Relaxed structures from a DFT study of CH2CHC adsorbed on Al-terminated γ-TiAl(110)

They can include metastable forms and reference structures, such as a clean host or a free molecule. Learned potentials proposed many of the starting structures, and made any amorphous part.

A slab (Al48C3H3Ti36), relaxed in rev-vdW-DF2 with the first 48 atoms held:
90
Lattice="12.1905 0 0 -4.0635 11.2331 0 0 0 25" pbc="T T F"
Al 0 1.404 6
Al 4.064 1.404 6
Al 8.127 1.404 6
Al 0 4.212 6
Al 4.064 4.212 6
Al 8.127 4.212 6
Al 0 7.021 6
Al 4.064 7.021 6
Al 8.127 7.021 6
Al 0 9.829 6
Al 4.064 9.829 6
Al 8.127 9.829 6
Ti 2.032 0 7.404
Ti 6.095 0 7.404
Ti 10.159 0 7.404
Ti 2.032 2.808 7.404
Ti 6.095 2.808 7.404
Ti 10.159 2.808 7.404
Ti -2.032 5.617 7.404
Ti 2.032 5.617 7.404
Ti 6.095 5.617 7.404
Ti -2.032 8.425 7.404
Ti 2.032 8.425 7.404
Ti 6.095 8.425 7.404
Al 0 1.404 8.808
Al 4.064 1.404 8.808
Al 8.127 1.404 8.808
Al 0 4.212 8.808
Al 4.064 4.212 8.808
Al 8.127 4.212 8.808
Al 0 7.021 8.808
Al 4.064 7.021 8.808
Al 8.127 7.021 8.808
Al 0 9.829 8.808
Al 4.064 9.829 8.808
Al 8.127 9.829 8.808
Ti 2.032 0 10.212
Ti 6.095 0 10.212
Ti 10.159 0 10.212
Ti 2.032 2.808 10.212
Ti 6.095 2.808 10.212
Ti 10.159 2.808 10.212
Ti -2.032 5.617 10.212
Ti 2.032 5.617 10.212
Ti 6.095 5.617 10.212
Ti -2.032 8.425 10.212
Ti 2.032 8.425 10.212
Ti 6.095 8.425 10.212
Al 0.007 1.42 11.64
Al 4.063 1.396 11.623
Al 8.125 1.415 11.633
Al 4.069 4.208 11.624
Al 8.119 4.213 11.646
Al 0.001 7.014 11.637
Al 4.066 7.023 11.625
Al 8.123 7.008 11.633
Al -0.003 9.824 11.638
Al 4.067 9.825 11.627
Al 8.128 9.841 11.627
Al 0.001 4.211 11.651
Ti 10.147 0.022 13.031
Ti -2.069 8.421 13.035
Ti 6.121 8.425 13.019
Ti 2.063 11.219 13.03
Ti 2.015 0.02 13.053
Ti 2.095 2.844 13.148
Ti 6.064 2.804 13.054
Ti 10.149 2.818 13.083
Ti 2.06 5.599 13.079
Ti 6.052 5.609 13.07
Ti 10.155 5.615 13.072
Ti 2.039 8.404 13.051
Al 4.104 1.325 14.322
Al -0.036 7.046 14.347
Al 4.109 7.058 14.34
Al -0.003 9.814 14.348
Al -0.03 1.398 14.352
Al 8.117 1.409 14.359
Al -0.069 4.229 14.442
Al 8.084 4.213 14.374
Al 8.108 7.011 14.357
Al 4.081 9.824 14.354
Al 8.118 9.837 14.36
Al 4.204 4.213 14.647
C 1.98 4.15 14.765
C 2.425 4.564 16.059
H 2.06 5.518 16.47
H 3.608 2.856 16.664
C 3.506 3.944 16.719
H 3.947 4.419 17.597

A slab (Al48C3H3Ti36), relaxed in rev-vdW-DF2 with the first 48 atoms held:
90
Lattice="12.1905 0 0 -4.0635 11.2331 0 0 0 25" pbc="T T F"
Al 0 1.404 6
Al 4.064 1.404 6
Al 8.127 1.404 6
Al 0 4.212 6
Al 4.064 4.212 6
Al 8.127 4.212 6
Al 0 7.021 6
Al 4.064 7.021 6
Al 8.127 7.021 6
Al 0 9.829 6
Al 4.064 9.829 6
Al 8.127 9.829 6
Ti 2.032 0 7.404
Ti 6.095 0 7.404
Ti 10.159 0 7.404
Ti 2.032 2.808 7.404
Ti 6.095 2.808 7.404
Ti 10.159 2.808 7.404
Ti -2.032 5.617 7.404
Ti 2.032 5.617 7.404
Ti 6.095 5.617 7.404
Ti -2.032 8.425 7.404
Ti 2.032 8.425 7.404
Ti 6.095 8.425 7.404
Al 0 1.404 8.808
Al 4.064 1.404 8.808
Al 8.127 1.404 8.808
Al 0 4.212 8.808
Al 4.064 4.212 8.808
Al 8.127 4.212 8.808
Al 0 7.021 8.808
Al 4.064 7.021 8.808
Al 8.127 7.021 8.808
Al 0 9.829 8.808
Al 4.064 9.829 8.808
Al 8.127 9.829 8.808
Ti 2.032 0 10.212
Ti 6.095 0 10.212
Ti 10.159 0 10.212
Ti 2.032 2.808 10.212
Ti 6.095 2.808 10.212
Ti 10.159 2.808 10.212
Ti -2.032 5.617 10.212
Ti 2.032 5.617 10.212
Ti 6.095 5.617 10.212
Ti -2.032 8.425 10.212
Ti 2.032 8.425 10.212
Ti 6.095 8.425 10.212
Al 0 1.403 11.621
Al 4.06 1.411 11.642
Al 8.129 1.415 11.633
Al -0.006 4.211 11.623
Al 8.134 4.213 11.646
Al -0.001 7.028 11.626
Al 4.059 7.006 11.636
Al 8.132 7.009 11.634
Al 0.002 9.837 11.636
Al 4.062 9.819 11.628
Al 8.126 9.834 11.628
Al 4.063 4.207 11.651
Ti 6.126 0.006 13.04
Ti -2.052 8.432 13.026
Ti 2.038 8.408 13.049
Ti 6.111 8.406 13.03
Ti 6.066 11.231 13.022
Ti 2.031 0.02 13.052
Ti 1.973 2.842 13.146
Ti 6.102 2.811 13.083
Ti 10.188 2.811 13.055
Ti -1.987 5.615 13.071
Ti 2 5.597 13.078
Ti 6.1 5.608 13.074
Al -0.046 1.335 14.32
Al 4.094 7.033 14.348
Al -0.037 7.066 14.34
Al 4.096 1.382 14.351
Al 8.142 1.412 14.361
Al 4.131 4.22 14.442
Al 8.168 4.214 14.375
Al 8.142 7.013 14.356
Al -0.002 9.834 14.352
Al 4.071 9.816 14.36
Al 8.117 9.822 14.35
Al -0.135 4.216 14.642
C 2.082 4.147 14.763
C 1.636 4.552 16.061
H 1.993 5.509 16.473
H 0.455 2.838 16.654
C 0.565 3.925 16.723
H 0.123 4.394 17.604

A slab (Al48C3H3Ti36), relaxed in rev-vdW-DF2 with the first 48 atoms held:
90
Lattice="12.1905 0 0 -4.0635 11.2331 0 0 0 25" pbc="T T F"
Al 0 1.404 6
Al 4.064 1.404 6
Al 8.127 1.404 6
Al 0 4.212 6
Al 4.064 4.212 6
Al 8.127 4.212 6
Al 0 7.021 6
Al 4.064 7.021 6
Al 8.127 7.021 6
Al 0 9.829 6
Al 4.064 9.829 6
Al 8.127 9.829 6
Ti 2.032 0 7.404
Ti 6.095 0 7.404
Ti 10.159 0 7.404
Ti 2.032 2.808 7.404
Ti 6.095 2.808 7.404
Ti 10.159 2.808 7.404
Ti -2.032 5.617 7.404
Ti 2.032 5.617 7.404
Ti 6.095 5.617 7.404
Ti -2.032 8.425 7.404
Ti 2.032 8.425 7.404
Ti 6.095 8.425 7.404
Al 0 1.404 8.808
Al 4.064 1.404 8.808
Al 8.127 1.404 8.808
Al 0 4.212 8.808
Al 4.064 4.212 8.808
Al 8.127 4.212 8.808
Al 0 7.021 8.808
Al 4.064 7.021 8.808
Al 8.127 7.021 8.808
Al 0 9.829 8.808
Al 4.064 9.829 8.808
Al 8.127 9.829 8.808
Ti 2.032 0 10.212
Ti 6.095 0 10.212
Ti 10.159 0 10.212
Ti 2.032 2.808 10.212
Ti 6.095 2.808 10.212
Ti 10.159 2.808 10.212
Ti -2.032 5.617 10.212
Ti 2.032 5.617 10.212
Ti 6.095 5.617 10.212
Ti -2.032 8.425 10.212
Ti 2.032 8.425 10.212
Ti 6.095 8.425 10.212
Al 0.006 1.399 11.624
Al 4.056 1.404 11.646
Al 0.002 4.214 11.624
Al 4.059 4.2 11.633
Al 8.128 4.205 11.637
Al 0.004 7.016 11.627
Al 4.064 7.032 11.627
Al 8.124 7.015 11.638
Al -0.002 9.84 11.633
Al 4.071 9.844 11.64
Al 8.126 9.82 11.623
Al 8.128 1.402 11.651
Ti 2.057 5.615 13.019
Ti 6.058 5.611 13.035
Ti -2 8.41 13.03
Ti 2.019 8.445 13.031
Ti 6.086 0.009 13.083
Ti 10.222 0.034 13.148
Ti 1.988 2.799 13.071
Ti 6.092 2.806 13.072
Ti 10.187 2.79 13.078
Ti -2.024 5.595 13.051
Ti 6.078 8.443 13.053
Ti -2.062 11.228 13.055
Al 0.045 4.248 14.34
Al 8.092 4.237 14.347
Al 8.124 7.005 14.348
Al 8.168 9.748 14.321
Al 4.021 1.404 14.374
Al 8.058 1.42 14.441
Al 4.044 4.202 14.357
Al 0.017 7.014 14.354
Al 4.054 7.027 14.36
Al -0.01 9.833 14.36
Al 4.033 9.821 14.352
Al 0.137 1.402 14.645
C 10.107 1.341 14.763
C 10.552 1.752 16.06
H 10.194 2.71 16.47
H 11.729 0.038 16.661
C 11.625 1.126 16.722
H -0.123 1.597 17.601

A slab (Al48C3H3Ti36), relaxed in rev-vdW-DF2 with the first 48 atoms held:
90
Lattice="12.1905 0 0 -4.0635 11.2331 0 0 0 25" pbc="T T F"
Al 0 1.404 6
Al 4.064 1.404 6
Al 8.127 1.404 6
Al 0 4.212 6
Al 4.064 4.212 6
Al 8.127 4.212 6
Al 0 7.021 6
Al 4.064 7.021 6
Al 8.127 7.021 6
Al 0 9.829 6
Al 4.064 9.829 6
Al 8.127 9.829 6
Ti 2.032 0 7.404
Ti 6.095 0 7.404
Ti 10.159 0 7.404
Ti 2.032 2.808 7.404
Ti 6.095 2.808 7.404
Ti 10.159 2.808 7.404
Ti -2.032 5.617 7.404
Ti 2.032 5.617 7.404
Ti 6.095 5.617 7.404
Ti -2.032 8.425 7.404
Ti 2.032 8.425 7.404
Ti 6.095 8.425 7.404
Al 0 1.404 8.808
Al 4.064 1.404 8.808
Al 8.127 1.404 8.808
Al 0 4.212 8.808
Al 4.064 4.212 8.808
Al 8.127 4.212 8.808
Al 0 7.021 8.808
Al 4.064 7.021 8.808
Al 8.127 7.021 8.808
Al 0 9.829 8.808
Al 4.064 9.829 8.808
Al 8.127 9.829 8.808
Ti 2.032 0 10.212
Ti 6.095 0 10.212
Ti 10.159 0 10.212
Ti 2.032 2.808 10.212
Ti 6.095 2.808 10.212
Ti 10.159 2.808 10.212
Ti -2.032 5.617 10.212
Ti 2.032 5.617 10.212
Ti 6.095 5.617 10.212
Ti -2.032 8.425 10.212
Ti 2.032 8.425 10.212
Ti 6.095 8.425 10.212
Al 0.001 1.398 11.628
Al 4.077 1.394 11.636
Al 8.116 1.391 11.638
Al -0.009 4.21 11.625
Al 4.076 4.201 11.629
Al 8.121 4.206 11.635
Al -0.012 7.007 11.616
Al 8.129 7.024 11.641
Al 0.001 9.827 11.634
Al 4.06 9.837 11.626
Al 8.136 9.825 11.639
Al 4.062 7.024 11.665
Ti 2.018 2.8 13.024
Ti 6.105 2.774 13.043
Ti 10.169 2.798 13.039
Ti 2.028 5.586 12.996
Ti 2.007 8.373 13.037
Ti 6.1 8.434 13.041
Ti 2.049 0.004 13.051
Ti 10.178 0.005 13.063
Ti 6.092 5.617 13.066
Ti 10.139 5.614 13.051
Ti -1.998 8.418 13.099
Ti 2.003 11.153 13.181
Al 8.163 1.441 14.348
Al 4.068 4.2 14.348
Al 0.001 6.975 14.33
Al 0.011 1.405 14.357
Al 4.023 1.447 14.357
Al 0.008 4.21 14.356
Al 8.115 4.206 14.363
Al 8.115 7.025 14.367
Al 8.14 9.826 14.359
Al -0.073 9.88 14.425
Al 4.16 9.928 14.369
Al 4.183 6.977 14.549
C 2.084 9.703 14.757
C 2.052 8.578 15.612
C 3.247 7.848 16.16
H 1.117 8.348 16.16
H 3.928 8.531 16.707
H 2.938 7.06 16.868

A slab (Al48C3H3Ti36), relaxed in rev-vdW-DF2 with the first 48 atoms held:
90
Lattice="12.1905 0 0 -4.0635 11.2331 0 0 0 25" pbc="T T F"
Al 0 1.404 6
Al 4.064 1.404 6
Al 8.127 1.404 6
Al 0 4.212 6
Al 4.064 4.212 6
Al 8.127 4.212 6
Al 0 7.021 6
Al 4.064 7.021 6
Al 8.127 7.021 6
Al 0 9.829 6
Al 4.064 9.829 6
Al 8.127 9.829 6
Ti 2.032 0 7.404
Ti 6.095 0 7.404
Ti 10.159 0 7.404
Ti 2.032 2.808 7.404
Ti 6.095 2.808 7.404
Ti 10.159 2.808 7.404
Ti -2.032 5.617 7.404
Ti 2.032 5.617 7.404
Ti 6.095 5.617 7.404
Ti -2.032 8.425 7.404
Ti 2.032 8.425 7.404
Ti 6.095 8.425 7.404
Al 0 1.404 8.808
Al 4.064 1.404 8.808
Al 8.127 1.404 8.808
Al 0 4.212 8.808
Al 4.064 4.212 8.808
Al 8.127 4.212 8.808
Al 0 7.021 8.808
Al 4.064 7.021 8.808
Al 8.127 7.021 8.808
Al 0 9.829 8.808
Al 4.064 9.829 8.808
Al 8.127 9.829 8.808
Ti 2.032 0 10.212
Ti 6.095 0 10.212
Ti 10.159 0 10.212
Ti 2.032 2.808 10.212
Ti 6.095 2.808 10.212
Ti 10.159 2.808 10.212
Ti -2.032 5.617 10.212
Ti 2.032 5.617 10.212
Ti 6.095 5.617 10.212
Ti -2.032 8.425 10.212
Ti 2.032 8.425 10.212
Ti 6.095 8.425 10.212
Al -0.003 1.412 11.625
Al 4.073 1.4 11.639
Al 8.128 1.402 11.634
Al -0.011 4.199 11.638
Al 4.065 4.206 11.628
Al 8.14 4.202 11.635
Al -0.006 7.014 11.635
Al 4.054 7.018 11.625
Al 8.139 7.009 11.629
Al 0.002 9.833 11.641
Al 4.052 9.815 11.617
Al 8.126 9.832 11.665
Ti 2.035 0.009 13.041
Ti 2.042 5.606 13.039
Ti 6.081 5.609 13.025
Ti 10.169 5.582 13.043
Ti 6.092 8.394 12.996
Ti 6.071 11.182 13.036
Ti 2.051 2.814 13.064
Ti 6.113 2.812 13.05
Ti -2.035 8.425 13.066
Ti 2.012 8.422 13.05
Ti 2.066 11.227 13.099
Ti 10.13 2.727 13.181
Al 0.036 4.25 14.348
Al 8.131 7.008 14.348
Al 4.064 9.783 14.329
Al 4.076 1.401 14.359
Al 0.095 1.504 14.368
Al 8.054 1.454 14.425
Al 4.075 4.213 14.357
Al 8.086 4.254 14.357
Al -0.012 7.014 14.363
Al 4.071 7.018 14.356
Al -0.012 9.833 14.367
Al 8.245 9.784 14.548
C 10.211 1.277 14.757
C 10.182 0.153 15.612
C 7.316 10.66 16.161
H 5.183 11.151 16.158
H 12.062 0.113 16.702
H 7.009 9.875 16.873
